Relaxed structures from a DFT study of an O vacancy holding one H in amorphous Ga-Zn oxide (Ga:Zn = 1:1)

They can include metastable forms and reference structures, such as a clean host or a free molecule. Learned potentials proposed many of the starting structures, and made any amorphous part.

A periodic cell (Ga36HO89Zn36, charge +1), relaxed in r2SCAN:
162
Lattice="12.6413 0 0 0 12.6413 0 0 0 12.6413" pbc="T T T"
Zn 2.761 6.311 0.031
O 11.289 1.416 0.061
O 7.957 12.012 0.166
Ga 10.454 2.969 0.331
O 3.906 2.633 0.534
Zn 8.916 7.856 0.486
O 11.453 4.512 0.659
O 8.868 5.637 0.972
Ga 4.013 11.064 0.953
O 6.359 4.44 1.136
Ga 11.58 9.292 1.061
Zn 12.264 0.263 1.189
Zn 7.689 1.031 1.183
O 2.654 7.723 1.195
O 11.091 11.167 1.309
Zn 2.578 1.258 1.395
O 10.786 7.619 1.5
O 9.068 2.741 1.595
O 1.337 12.33 1.62
Ga 5.306 3.014 1.675
Zn 7.341 10.88 1.658
Zn 6.394 8.005 1.765
O 8.027 9.06 1.825
Ga 10.865 5.847 1.936
O 5.49 11.51 2.037
Ga 8.021 4.375 2.06
O 0.388 9.314 2.309
O 6.617 1.96 2.521
O 1.48 2.603 2.497
O 3.222 10.44 2.608
O 12.629 5.798 2.736
Ga 1.389 10.835 2.655
Zn 3.472 8.371 2.807
O 8.483 12.138 2.773
Ga 10.286 11.734 2.919
O 11.332 0.629 3.079
O 3.645 0.952 3.085
Zn 10.146 2.17 3.119
Ga 0.658 4.139 3.133
O 9.848 4.888 3.214
O 5.32 7.909 3.239
O 4.457 3.541 3.328
Zn 0.654 7.581 3.279
Zn 9.015 8.977 3.538
Ga 4.614 12.141 3.574
O 7.197 4.839 3.664
Ga 2.87 2.56 3.82
O 10.469 10.232 3.885
O 11.83 3.19 4.014
O 2.425 7.464 4.221
Ga 7.043 1.727 4.258
O 2.062 4.305 4.371
O 9.656 7.424 4.415
O 0.867 11.319 4.413
Zn 7.671 11.461 4.449
Zn 12.595 1.367 4.497
O 8.88 1.789 4.541
Ga 5.642 4.318 4.534
O 7.377 9.624 4.492
Zn 8.436 5.933 4.622
O 6.164 0.091 4.714
Ga 10.728 4.453 4.782
Ga 6.173 8.325 4.836
Ga 2.935 5.83 4.912
Zn 12.027 10.151 4.967
O 12.599 8.279 5.117
O 1.918 1.501 5.193
O 3.827 11.648 5.278
O 4.689 5.583 5.442
O 6.359 2.886 5.507
Ga 2.054 12.248 5.466
O 11.664 5.767 5.625
O 7.19 6.98 5.723
Ga 10.964 7.547 5.653
O 9.01 11.795 5.773
Ga 9.672 0.86 5.938
O 11.487 0.892 6.05
O 9.298 4.393 6.033
O 5.036 8.449 6.25
Zn 1.594 8.133 6.282
Zn 5.267 0.02 6.423
O 2.132 6.151 6.588
Zn 4.135 10.027 6.613
O 10.883 9.557 6.704
Zn 7.766 3.132 6.875
Zn 5.431 6.669 7.035
Ga 9.278 10.511 7.028
Zn 0.294 5.772 7.081
O 2.314 9.732 7.063
Zn 2.533 1.881 7.239
O 9.944 6.998 7.243
Ga 8.17 7.52 7.234
O 1.444 12.437 7.194
O 8.812 1.583 7.377
O 3.549 3.532 7.397
Ga 10.187 5.165 7.513
O 7.973 9.299 7.552
Zn 12.346 1.05 7.725
O 4.358 0.982 7.8
Ga 3.006 5.143 7.935
O 5.341 11.086 7.855
O 11.818 4.419 7.958
O 0.267 7.583 8.002
Ga 11.779 9.013 8.271
Ga 1.688 10.96 8.279
O 1.059 2.157 8.438
O 6.623 3.562 8.395
O 7.056 6.594 8.356
O 9.32 11.513 8.546
Zn 4.88 2.81 8.647
O 4.259 6.292 8.561
Zn 6.459 9.697 8.748
Ga 9.267 0.66 8.923
O 9.224 4.584 8.957
O 0.153 10.376 9.013
Ga 0.477 3.694 9.128
Ga 4.506 12.253 9.069
O 10.964 1.444 9.23
Ga 7.399 5.011 9.155
O 1.634 5.115 9.175
O 2.867 11.572 9.603
Zn 0.991 6.952 9.749
O 10.627 8.813 9.653
Zn 10.426 3.286 9.787
O 5.336 8.546 10.048
Zn 9.398 10.266 10.097
Ga 4.124 7.152 10.18
O 8.131 1.077 10.252
O 4.158 2.594 10.456
O 7.43 10.185 10.501
O 5.376 12.63 10.593
O 12.191 3.566 10.7
O 2.448 7.657 10.771
Zn 11.681 0.727 10.917
Zn 12.274 10.67 10.898
O 10.6 11.676 10.914
O 7.242 4.788 10.996
Zn 7.205 12.18 11.015
Zn 7.546 2.684 11.137
O 12.252 6.526 11.083
Ga 10.99 7.916 11.242
O 9.412 6.918 11.329
Ga 2.379 11.84 11.415
O 0.653 12.317 11.351
O 9.434 3.497 11.524
O 4.307 5.778 11.509
Ga 6.281 9.079 11.527
Zn 3.315 3.871 11.582
Ga 4.778 1.412 11.768
Ga 8.905 5.281 11.774
Ga 0.002 4.912 11.896
O 12.577 9.109 12.059
O 1.762 4.737 12.321
Zn 6.023 5.665 12.336
O 10.039 9.293 12.318
O 2.921 10.317 12.312
Zn 1.827 8.742 12.385
O 6.434 1.872 12.478
O 3.578 0.108 12.595
O 6.676 7.559 12.571
H 5.567 10.033 12.631
Zn 9.713 11.295 12.556

A periodic cell (Ga36HO89Zn36, charge +1), relaxed in HSE06:
162
Lattice="12.6413 0 0 0 12.6413 0 0 0 12.6413" pbc="T T T"
Zn 2.759 6.315 0.001
H 5.631 10.013 0.018
O 11.314 1.437 0.07
O 7.959 12.008 0.172
Ga 10.454 2.974 0.327
O 3.922 2.631 0.543
Zn 8.929 7.848 0.489
O 11.452 4.515 0.648
O 8.872 5.624 0.966
Ga 3.964 11.095 0.985
O 6.361 4.43 1.132
Ga 11.583 9.287 1.055
Zn 12.244 0.262 1.221
Zn 7.677 1.031 1.181
O 2.619 7.707 1.189
O 11.078 11.161 1.324
Zn 2.568 1.264 1.398
O 10.798 7.607 1.49
O 9.076 2.746 1.596
O 1.328 12.323 1.619
Ga 5.303 3.023 1.691
Zn 7.32 10.878 1.654
Zn 6.404 8.018 1.756
O 8.034 9.06 1.821
Ga 10.87 5.84 1.93
O 5.458 11.508 2.048
Ga 8.02 4.374 2.051
O 0.361 9.321 2.329
O 6.61 1.958 2.525
O 1.484 2.615 2.495
O 3.187 10.416 2.595
O 12.623 5.784 2.743
Ga 1.372 10.834 2.662
Zn 3.462 8.354 2.789
O 8.467 12.129 2.777
Ga 10.266 11.735 2.921
O 11.314 0.626 3.087
O 3.64 0.96 3.087
Zn 10.141 2.178 3.131
Ga 0.659 4.136 3.142
O 9.857 4.893 3.212
O 5.315 7.906 3.219
O 4.46 3.539 3.339
Zn 0.649 7.575 3.278
O 7.197 4.843 3.649
Zn 9.003 8.984 3.55
Ga 4.638 12.181 3.589
Ga 2.865 2.563 3.818
O 10.445 10.254 3.91
O 11.831 3.195 4.023
O 2.419 7.45 4.211
Ga 7.048 1.737 4.258
O 2.067 4.303 4.366
O 9.654 7.431 4.42
O 0.869 11.327 4.417
Zn 12.579 1.371 4.519
O 8.877 1.775 4.547
Ga 5.649 4.327 4.529
O 7.343 9.632 4.463
Zn 7.672 11.463 4.463
Zn 8.438 5.928 4.623
O 6.166 0.108 4.724
Ga 10.739 4.472 4.777
Ga 6.16 8.322 4.816
Ga 2.933 5.828 4.909
Zn 12.025 10.145 4.95
O 12.592 8.28 5.123
O 1.918 1.499 5.19
O 3.831 11.66 5.27
O 4.684 5.58 5.434
O 6.378 2.905 5.499
Ga 2.058 12.251 5.464
O 11.661 5.777 5.637
O 7.189 6.992 5.705
Ga 10.958 7.552 5.657
O 8.991 11.794 5.799
Ga 9.665 0.852 5.946
O 9.307 4.399 6.02
O 11.475 0.887 6.061
O 5.032 8.451 6.23
Zn 1.592 8.132 6.279
Zn 5.266 0.007 6.436
O 2.129 6.148 6.58
Zn 4.136 10.024 6.614
O 10.879 9.546 6.713
Zn 7.765 3.121 6.89
Zn 5.422 6.678 7.026
Ga 9.284 10.504 7.036
Zn 0.289 5.784 7.097
O 2.318 9.732 7.061
Zn 2.535 1.89 7.24
O 9.93 6.995 7.237
Ga 8.16 7.521 7.219
O 1.449 12.432 7.19
O 8.817 1.576 7.385
O 3.549 3.54 7.416
Ga 10.182 5.167 7.5
O 7.974 9.297 7.547
Zn 12.34 1.041 7.737
O 4.359 0.98 7.807
Ga 3.003 5.153 7.929
O 5.338 11.088 7.86
O 11.805 4.421 7.956
O 0.272 7.59 8.007
O 7.055 6.58 8.33
Ga 11.783 9.014 8.272
Ga 1.691 10.959 8.272
O 1.049 2.17 8.419
O 6.627 3.558 8.409
O 9.346 11.508 8.546
O 4.247 6.305 8.555
Zn 4.878 2.811 8.657
Zn 6.471 9.707 8.757
Ga 9.273 0.65 8.928
O 9.22 4.579 8.938
O 0.158 10.375 9
Ga 0.471 3.699 9.115
Ga 7.405 5.012 9.149
O 1.616 5.124 9.145
Ga 4.504 12.255 9.072
O 10.962 1.436 9.242
O 2.871 11.566 9.594
O 10.647 8.812 9.662
Zn 10.431 3.291 9.779
Zn 0.999 6.954 9.755
O 5.351 8.537 10.056
Zn 9.409 10.261 10.094
O 8.124 1.065 10.238
Ga 4.136 7.152 10.178
O 4.16 2.587 10.468
O 7.44 10.183 10.501
O 5.361 12.62 10.601
O 12.193 3.581 10.686
O 2.464 7.652 10.774
Zn 11.685 0.719 10.935
Zn 12.274 10.668 10.888
O 10.598 11.672 10.927
O 7.257 4.793 10.987
Zn 7.196 12.182 11.027
Zn 7.552 2.676 11.124
O 12.269 6.534 11.097
Ga 11 7.912 11.247
O 9.434 6.904 11.331
O 0.669 12.307 11.321
Ga 2.39 11.838 11.403
O 9.438 3.495 11.52
O 4.318 5.778 11.505
Ga 6.3 9.069 11.529
Zn 3.327 3.865 11.602
Ga 4.78 1.41 11.775
Ga 8.911 5.277 11.772
Ga 0.005 4.911 11.891
O 12.588 9.12 12.066
O 1.76 4.733 12.309
Zn 6.036 5.661 12.328
O 10.054 9.282 12.321
O 2.956 10.325 12.299
Zn 1.843 8.76 12.381
O 6.442 1.859 12.461
O 3.561 0.119 12.596
O 6.695 7.547 12.566
Zn 9.713 11.281 12.564

A periodic cell (Ga36HO89Zn36, net moment 1 μB), relaxed in r2SCAN:
162
Lattice="12.6413 0 0 0 12.6413 0 0 0 12.6413" pbc="T T T"
O 11.303 1.391 0.056
Zn 2.739 6.381 0.069
O 7.948 12.018 0.147
Ga 10.471 2.945 0.33
Zn 8.866 7.833 0.508
O 3.962 2.799 0.55
O 11.459 4.498 0.654
O 8.899 5.631 0.98
Zn 7.658 1.045 1.147
Ga 11.554 9.283 1.085
Zn 12.267 0.208 1.171
O 6.409 4.48 1.164
Ga 4.237 10.267 1.172
Zn 2.596 1.25 1.323
O 2.465 7.72 1.315
O 11.05 11.155 1.297
O 10.776 7.609 1.537
O 9.083 2.735 1.591
Ga 5.323 3.079 1.708
Zn 6.243 8.178 1.717
Zn 7.343 10.905 1.653
O 1.335 12.32 1.651
O 7.987 9.069 1.836
Ga 10.872 5.832 1.937
Ga 8.056 4.377 2.094
O 5.474 11.407 2.068
O 0.356 9.342 2.345
O 6.626 1.979 2.508
O 1.495 2.587 2.479
O 12.64 5.768 2.733
Ga 1.411 10.836 2.674
O 3.219 10.37 2.841
O 8.462 12.142 2.781
Zn 3.534 8.231 2.879
Ga 10.257 11.712 2.917
O 3.644 0.938 3.044
O 11.313 0.598 3.08
Zn 10.13 2.132 3.115
Ga 0.669 4.109 3.129
O 9.856 4.873 3.217
Zn 0.728 7.558 3.187
O 5.373 7.747 3.312
O 4.466 3.539 3.375
Zn 8.992 8.941 3.524
Ga 4.5 12.053 3.53
O 7.225 4.776 3.718
Ga 2.876 2.516 3.8
O 10.449 10.195 3.861
O 11.835 3.16 4.002
Ga 7.019 1.682 4.244
O 2.438 7.386 4.259
O 2.056 4.255 4.395
O 9.643 7.402 4.428
O 0.831 11.341 4.425
Zn 7.609 11.432 4.434
Zn 12.591 1.321 4.481
O 8.862 1.784 4.543
O 7.391 9.585 4.54
Ga 5.657 4.29 4.587
O 6.121 0.064 4.692
Zn 8.439 5.908 4.655
Ga 10.74 4.42 4.779
Ga 6.203 8.271 4.879
Zn 12.043 10.088 4.883
Ga 2.949 5.755 4.961
O 12.618 8.232 5.082
O 1.92 1.473 5.207
O 3.79 11.657 5.311
O 6.349 2.824 5.527
O 4.71 5.563 5.494
Ga 2.014 12.221 5.516
O 11.664 5.738 5.63
Ga 10.976 7.527 5.638
O 9.009 11.778 5.71
O 7.208 6.933 5.787
Ga 9.674 0.837 5.921
O 11.488 0.898 6.05
O 9.32 4.365 6.042
Zn 1.601 8.103 6.248
O 5.09 8.457 6.316
Zn 5.225 0.052 6.401
O 2.142 6.125 6.621
Zn 4.125 10.023 6.586
O 10.891 9.493 6.667
Zn 7.798 3.111 6.847
Ga 9.306 10.491 6.952
Zn 0.302 5.753 7.079
Zn 5.45 6.66 7.093
O 2.311 9.696 7.058
Zn 2.542 1.926 7.201
O 1.392 12.383 7.238
O 9.967 6.972 7.255
Ga 8.2 7.51 7.276
O 8.832 1.563 7.369
O 3.562 3.566 7.369
Ga 10.211 5.141 7.517
O 8.01 9.299 7.543
Zn 12.371 1.013 7.728
O 4.317 0.995 7.801
O 5.313 11.112 7.833
O 11.841 4.401 7.967
Ga 3.015 5.147 7.987
O 0.27 7.545 8.009
O 6.653 3.597 8.34
Ga 11.764 8.962 8.255
Ga 1.688 10.9 8.309
O 1.079 2.162 8.415
O 7.084 6.616 8.421
O 9.449 11.518 8.45
Zn 4.91 2.838 8.598
O 4.263 6.3 8.613
Zn 6.444 9.723 8.666
Ga 9.305 0.64 8.909
O 9.252 4.568 8.969
O 0.145 10.302 9.012
Ga 0.5 3.682 9.142
Ga 4.459 12.249 9.069
O 10.999 1.425 9.238
Ga 7.43 5.006 9.167
O 1.649 5.111 9.225
O 2.863 11.49 9.64
O 10.617 8.79 9.65
Zn 10.45 3.261 9.798
Zn 0.997 6.959 9.773
O 5.348 8.578 10.005
Zn 9.404 10.279 9.998
O 8.157 1.063 10.224
Ga 4.13 7.205 10.212
O 4.284 2.812 10.427
O 7.47 10.226 10.386
O 5.363 0.061 10.55
O 12.211 3.558 10.71
O 2.443 7.713 10.8
Zn 11.695 0.669 10.923
Zn 12.236 10.608 10.881
O 10.565 11.646 10.892
O 7.25 4.776 11.006
Zn 7.163 12.206 11.008
Zn 7.553 2.667 11.113
O 12.236 6.521 11.078
O 9.397 6.892 11.32
Ga 10.961 7.901 11.253
Ga 6.374 9.094 11.438
O 0.609 12.2 11.371
O 9.446 3.473 11.525
Ga 2.384 11.854 11.482
Zn 3.363 3.965 11.623
O 4.323 5.901 11.595
Ga 4.741 1.523 11.699
Ga 8.918 5.254 11.785
Ga 0.01 4.915 11.898
O 12.553 9.084 12.088
O 3.285 0.541 12.285
O 1.767 4.794 12.328
O 10.017 9.254 12.342
O 6.433 1.86 12.432
Zn 6.063 5.7 12.362
Zn 1.81 8.81 12.411
H 5.716 10.158 12.441
O 6.719 7.606 12.544
O 2.944 10.384 12.485
Zn 9.681 11.248 12.528

A periodic cell (Ga36HO89Zn36, net moment 1 μB), relaxed in HSE06:
162
Lattice="12.6413 0 0 0 12.6413 0 0 0 12.6413" pbc="T T T"
Zn 2.748 6.387 0.038
O 11.324 1.411 0.071
O 7.955 12.015 0.155
Ga 10.473 2.953 0.33
Zn 8.881 7.83 0.514
O 3.979 2.793 0.555
O 11.463 4.502 0.646
O 8.905 5.621 0.976
Zn 7.639 1.044 1.141
Ga 11.568 9.277 1.084
Zn 12.243 0.22 1.22
O 6.41 4.477 1.158
Ga 4.226 10.277 1.175
Zn 2.593 1.236 1.321
O 2.512 7.741 1.271
O 11.047 11.145 1.321
O 10.794 7.601 1.533
O 9.093 2.746 1.595
O 1.321 12.31 1.645
Ga 5.322 3.09 1.718
Zn 6.249 8.189 1.708
Zn 7.332 10.902 1.652
O 7.995 9.067 1.836
Ga 10.876 5.826 1.931
Ga 8.054 4.378 2.086
O 5.462 11.415 2.067
O 0.352 9.337 2.363
O 6.625 1.986 2.507
O 1.493 2.594 2.474
O 12.632 5.755 2.745
Ga 1.411 10.833 2.673
O 3.214 10.369 2.833
O 8.453 12.126 2.791
Zn 3.52 8.211 2.876
Ga 10.243 11.708 2.927
O 3.634 0.935 3.046
O 11.294 0.596 3.095
Zn 10.115 2.134 3.132
Ga 0.667 4.103 3.137
O 9.861 4.884 3.218
Zn 0.693 7.551 3.229
O 5.365 7.747 3.294
O 4.466 3.531 3.379
Zn 8.98 8.949 3.542
Ga 4.497 12.058 3.529
O 7.221 4.785 3.703
Ga 2.869 2.513 3.79
O 10.435 10.209 3.89
O 11.83 3.168 4.013
Ga 7.012 1.682 4.241
O 2.422 7.365 4.246
O 2.059 4.247 4.388
O 9.639 7.409 4.442
O 0.84 11.338 4.422
Zn 12.572 1.332 4.506
O 7.358 9.589 4.518
Zn 7.603 11.434 4.452
O 8.85 1.764 4.551
Ga 5.66 4.294 4.577
O 6.112 0.071 4.691
Zn 8.438 5.906 4.657
Ga 10.747 4.443 4.774
Ga 6.187 8.265 4.86
Zn 12.052 10.082 4.864
Ga 2.942 5.748 4.957
O 12.608 8.232 5.103
O 1.918 1.47 5.204
O 3.784 11.657 5.304
O 6.361 2.837 5.514
O 4.701 5.555 5.481
Ga 2.013 12.223 5.514
O 11.649 5.751 5.652
Ga 10.96 7.54 5.659
O 8.99 11.772 5.739
O 7.201 6.944 5.775
Ga 9.663 0.825 5.929
O 9.324 4.367 6.029
O 11.472 0.891 6.061
Zn 1.595 8.097 6.27
O 5.072 8.452 6.287
Zn 5.216 0.038 6.402
O 2.133 6.119 6.612
Zn 4.124 10.019 6.593
O 10.881 9.476 6.682
Zn 7.796 3.098 6.854
Ga 9.309 10.483 6.967
Zn 0.292 5.757 7.098
Zn 5.438 6.666 7.078
O 2.314 9.692 7.067
Zn 2.544 1.938 7.197
O 1.384 12.371 7.23
O 9.945 6.967 7.258
Ga 8.183 7.51 7.267
O 8.833 1.553 7.376
O 3.563 3.575 7.383
Ga 10.204 5.14 7.506
O 8.005 9.297 7.539
Zn 12.366 0.999 7.738
O 4.314 0.994 7.798
O 5.311 11.113 7.833
O 11.826 4.399 7.971
Ga 3.011 5.156 7.98
O 0.269 7.55 8.015
Ga 11.765 8.963 8.262
Ga 1.688 10.9 8.307
O 1.07 2.173 8.391
O 6.659 3.59 8.35
O 7.075 6.6 8.4
O 9.472 11.513 8.454
Zn 4.909 2.84 8.603
O 4.247 6.317 8.6
Zn 6.455 9.739 8.681
Ga 9.313 0.633 8.913
O 9.249 4.563 8.954
O 0.149 10.299 9.005
Ga 0.495 3.681 9.131
Ga 4.46 12.255 9.065
O 10.998 1.42 9.249
Ga 7.435 5.004 9.16
O 1.632 5.116 9.196
O 2.869 11.492 9.625
O 10.633 8.789 9.663
Zn 10.457 3.268 9.792
Zn 1.003 6.957 9.781
O 5.362 8.574 10.013
Zn 9.418 10.279 10.005
O 8.158 1.052 10.214
Ga 4.142 7.207 10.204
O 4.289 2.808 10.431
O 7.482 10.224 10.391
O 5.357 0.054 10.548
O 12.218 3.57 10.701
O 2.46 7.711 10.792
Zn 11.697 0.667 10.944
Zn 12.241 10.61 10.877
O 10.566 11.644 10.909
O 7.268 4.781 10.997
Zn 7.16 12.21 11.019
Zn 7.562 2.663 11.1
O 12.252 6.53 11.095
O 9.419 6.882 11.328
Ga 10.971 7.899 11.261
O 0.625 12.2 11.322
Ga 6.39 9.089 11.44
O 9.454 3.475 11.523
Ga 2.391 11.868 11.464
Zn 3.377 3.959 11.641
O 4.338 5.897 11.577
Ga 4.745 1.522 11.696
Ga 8.925 5.252 11.785
Ga 0.017 4.915 11.895
O 12.569 9.095 12.095
O 3.271 0.564 12.266
O 1.772 4.798 12.318
Zn 6.076 5.702 12.35
O 10.037 9.246 12.349
O 6.441 1.848 12.41
Zn 1.834 8.831 12.394
O 6.734 7.604 12.539
H 5.765 10.165 12.452
O 2.966 10.408 12.464
Zn 9.689 11.239 12.544

A periodic cell (Ga36HO89Zn36, charge -1), relaxed in r2SCAN:
162
Lattice="12.6413 0 0 0 12.6413 0 0 0 12.6413" pbc="T T T"
O 11.312 1.421 0.037
Zn 2.688 6.439 0.076
O 7.951 12.053 0.146
Ga 10.47 2.963 0.33
O 3.964 2.818 0.541
Zn 8.812 7.861 0.472
Ga 4.676 10.299 0.524
O 11.454 4.516 0.642
O 8.906 5.652 0.99
Ga 11.533 9.327 1.106
Zn 12.217 0.25 1.21
Zn 7.658 1.056 1.153
O 6.412 4.509 1.157
Zn 2.606 1.274 1.268
H 4.564 8.787 1.272
O 11.016 11.195 1.306
O 2.257 7.702 1.389
O 10.829 7.62 1.531
O 1.324 12.354 1.507
O 9.09 2.756 1.59
Zn 7.348 10.899 1.635
Ga 5.343 3.087 1.683
Zn 6.263 8.089 1.751
Ga 10.886 5.846 1.941
O 7.971 9.064 1.871
O 5.447 11.343 1.936
Ga 8.056 4.394 2.095
O 0.316 9.456 2.429
O 6.658 2.02 2.497
O 1.502 2.572 2.476
Ga 1.477 10.934 2.597
O 0.011 5.745 2.734
Zn 3.558 8.408 2.843
O 8.412 12.142 2.791
Ga 10.203 11.743 2.925
O 3.626 0.879 2.989
Zn 0.869 7.521 2.987
O 3.175 10.389 2.983
O 11.269 0.63 3.062
Zn 10.135 2.211 3.148
Ga 0.692 4.096 3.142
O 9.884 4.862 3.216
O 4.49 3.502 3.368
O 5.373 7.747 3.363
Ga 4.351 11.881 3.376
Zn 8.976 8.932 3.545
O 7.233 4.809 3.717
Ga 2.902 2.482 3.777
O 10.422 10.211 3.845
O 11.864 3.164 4.034
Ga 7.016 1.657 4.233
O 2.483 7.422 4.232
O 0.799 11.539 4.319
O 2.101 4.271 4.366
O 9.656 7.399 4.434
Zn 12.591 1.257 4.471
O 8.861 1.779 4.541
Zn 12.195 10.003 4.46
Zn 7.57 11.415 4.457
Ga 5.668 4.288 4.579
O 7.414 9.567 4.617
O 6.134 0.061 4.67
Zn 8.455 5.908 4.693
Ga 10.785 4.463 4.783
Ga 2.973 5.784 4.939
Ga 6.205 8.252 4.913
O 12.631 8.245 5.061
O 1.967 1.496 5.207
O 3.799 11.667 5.302
O 6.364 2.826 5.512
O 4.724 5.557 5.498
Ga 2.033 12.231 5.495
O 11.652 5.796 5.658
Ga 10.967 7.613 5.668
O 9.013 11.766 5.702
O 7.217 6.924 5.828
Ga 9.672 0.826 5.917
O 11.482 0.926 6.049
O 9.34 4.364 6.027
Zn 1.648 8.141 6.128
Zn 5.202 0.089 6.337
O 5.088 8.453 6.348
O 2.153 6.159 6.6
Zn 4.146 10.045 6.578
O 10.819 9.402 6.695
Zn 7.812 3.11 6.83
Ga 9.293 10.47 6.943
O 2.316 9.712 7.013
Zn 0.307 5.814 7.084
Zn 5.45 6.657 7.118
Zn 2.546 1.966 7.166
O 1.383 12.392 7.208
O 9.943 6.961 7.287
Ga 8.191 7.516 7.325
O 8.827 1.554 7.364
O 3.558 3.606 7.375
Ga 10.222 5.144 7.508
O 7.996 9.302 7.603
Zn 12.385 1.02 7.718
O 4.32 1.024 7.767
O 5.327 11.124 7.823
O 11.859 4.416 7.949
Ga 3.007 5.189 7.984
O 0.263 7.551 8.053
O 6.662 3.605 8.321
Ga 11.746 8.959 8.258
Ga 1.683 10.905 8.271
O 1.092 2.181 8.401
O 9.453 11.515 8.436
O 7.067 6.614 8.456
Zn 4.912 2.862 8.576
O 4.252 6.328 8.644
Zn 6.421 9.724 8.715
Ga 9.31 0.636 8.903
O 9.258 4.553 8.955
O 0.141 10.31 8.975
Ga 4.466 12.271 9.029
Ga 0.507 3.703 9.124
O 11.002 1.433 9.225
Ga 7.442 4.999 9.17
O 1.649 5.139 9.231
O 2.875 11.495 9.594
O 10.646 8.84 9.707
Zn 10.454 3.261 9.795
Zn 1.008 6.993 9.795
O 5.351 8.609 10.044
Zn 9.358 10.284 9.99
O 8.174 1.086 10.224
Ga 4.141 7.241 10.243
O 4.317 2.891 10.417
O 7.436 10.278 10.43
O 5.367 0.118 10.507
O 12.214 3.587 10.694
Zn 12.208 10.61 10.837
Zn 11.686 0.676 10.913
O 2.447 7.736 10.856
O 10.54 11.66 10.878
O 7.256 4.788 11.011
Zn 7.159 12.239 11
Zn 7.56 2.682 11.119
O 12.266 6.562 11.123
O 9.425 6.892 11.313
Ga 10.973 7.922 11.296
O 0.602 12.206 11.251
Ga 2.364 11.884 11.429
O 9.448 3.488 11.523
Zn 3.383 4.02 11.632
Ga 6.239 9.272 11.555
Ga 4.74 1.566 11.659
O 4.314 5.953 11.653
Ga 8.924 5.269 11.795
Ga 0.015 4.93 11.897
O 12.553 9.148 12.126
O 3.254 0.606 12.19
O 1.769 4.81 12.338
O 6.423 1.881 12.43
Zn 6.087 5.762 12.362
O 10.007 9.266 12.378
O 6.758 7.64 12.542
Zn 1.809 8.877 12.456
O 2.939 10.446 12.47
Zn 9.671 11.264 12.515
